Relaxed crystal structures

SrGeO3 (Pm-3m), relaxed in PBE0:
{"group": "Pm-3m", "cell": {"a": 3.796}, "sites": [["Sr", "1a", 0, 0, 0], ["Ge", "1b", 0.5, 0.5, 0.5], ["O", "3c", 0, 0.5, 0.5]]}
